Relaxed point defects in BiCoAsO5 (P-1)

Each is one defect in a periodic cell, named by the atoms that it adds and removes. Nearby atoms may have rearranged, and its site needn't be the most stable one. Unless it was free, the lattice is the bulk crystal's, which may come from another functional.

One O vacancy (As12Bi12Co12O59), relaxed in r2SCAN+U:
95
Lattice="-7.6963 -4.1253 -5.9339 -8.1018 4.1332 6.1068 -14.4665 9.4807 -5.7193" pbc="T T T"
O -18.604 3.556 -10.07
O -22.717 6.295 -9.441
O -20.26 5.517 -8.225
As -16.614 5.857 -8.059
As -21.883 5.892 -8.023
Co -16.615 2.499 -7.392
O -17.354 4.474 -7.409
O -21.989 7.246 -6.983
O -16.765 7.169 -6.982
O -15.07 2.771 -6.077
Bi -13.951 0.992 -5.998
Bi -19.887 7.809 -5.919
Bi -14.721 7.797 -5.926
Bi -25.275 7.781 -5.753
O -12.425 2.602 -5.564
Bi -18.802 4.367 -5.593
Bi -13.531 4.394 -5.635
O -17.704 2.577 -5.483
O -18.432 9.424 -5.415
O -28.965 9.406 -5.315
O -23.707 9.389 -5.315
O -10.72 -1.811 -4.629
O -11.482 4.989 -4.562
O -16.74 4.996 -4.521
O -22.035 4.975 -4.429
O -15.378 0.88 -4.166
O -10.073 0.865 -4.212
Co -16.165 2.834 -4.177
Co -10.893 2.826 -4.235
O -21.43 7.668 -4.052
O -16.148 7.691 -4.091
Co -16.896 9.659 -4.101
Co -22.152 9.609 -4
Co -27.464 9.678 -3.953
O -9.008 3.548 -3.622
O -14.274 3.582 -3.586
As -10.833 -0.5 -3.541
As -5.832 -0.458 -3.478
O -19.554 3.593 -3.528
As -11.626 6.289 -3.459
As -22.164 6.307 -3.366
As -16.889 6.308 -3.444
O -25.551 10.377 -3.38
O -20.29 10.409 -3.443
O -12.459 -0.165 -3.307
O -18.518 6.622 -3.204
O -13.261 6.606 -3.245
O -23.799 6.612 -3.122
O -6.54 2.822 -2.446
O -11.792 2.88 -2.405
O -17.07 2.918 -2.343
O -17.814 9.689 -2.265
O -4.712 -0.927 -2.201
As -13.42 3.206 -2.171
As -8.164 3.163 -2.204
O -23.081 9.683 -2.177
O -9.985 -0.896 -2.123
As -18.704 3.216 -2.114
O -16.044 5.932 -2.018
O -10.8 5.901 -2.039
As -19.44 10.016 -2.029
O -21.316 5.92 -1.946
Co -2.882 -0.122 -1.645
O -3.629 1.833 -1.603
Co -13.391 -0.136 -1.488
O -14.142 1.823 -1.493
O -8.879 1.764 -1.536
Co -8.17 -0.176 -1.417
Co -19.439 6.694 -1.378
Co -14.157 6.688 -1.417
O -20.189 8.645 -1.362
O -14.936 8.659 -1.398
O -13.58 4.509 -1.082
O -8.305 4.472 -1.123
O -18.85 4.533 -1.034
O -19.576 11.329 -0.944
O -1.356 0.094 -0.291
O -6.586 0.104 -0.228
O -11.872 0.11 -0.145
O -12.648 6.892 -0.067
Bi -16.814 5.128 -0.02
O -17.914 6.912 -0.038
Bi -11.597 5.074 0.089
Bi -5.072 1.729 0.228
Bi -15.561 1.733 0.316
Bi -10.336 1.709 0.32
Bi -16.358 8.52 0.438
O -15.268 6.724 0.481
O -8.276 2.303 1.355
O -13.682 2.319 1.507
O -13.035 4.977 1.85
Co -13.729 6.934 1.828
As -8.417 3.623 2.428
O -10.051 3.939 2.643
O -7.581 3.242 3.851
